Relaxed crystal structures

Sm2Mn2O7 (Fd-3m), relaxed in r2SCAN:
{"group": "Fd-3m", "origin": 2, "cell": {"a": 10.05}, "sites": [["Sm", "16c", 0, 0, 0], ["Mn", "16d", 0.5, 0.5, 0.5], ["O", "8a", 0.125, 0.125, 0.125], ["O", "48f", 0.4253, 0.125, 0.125]]}
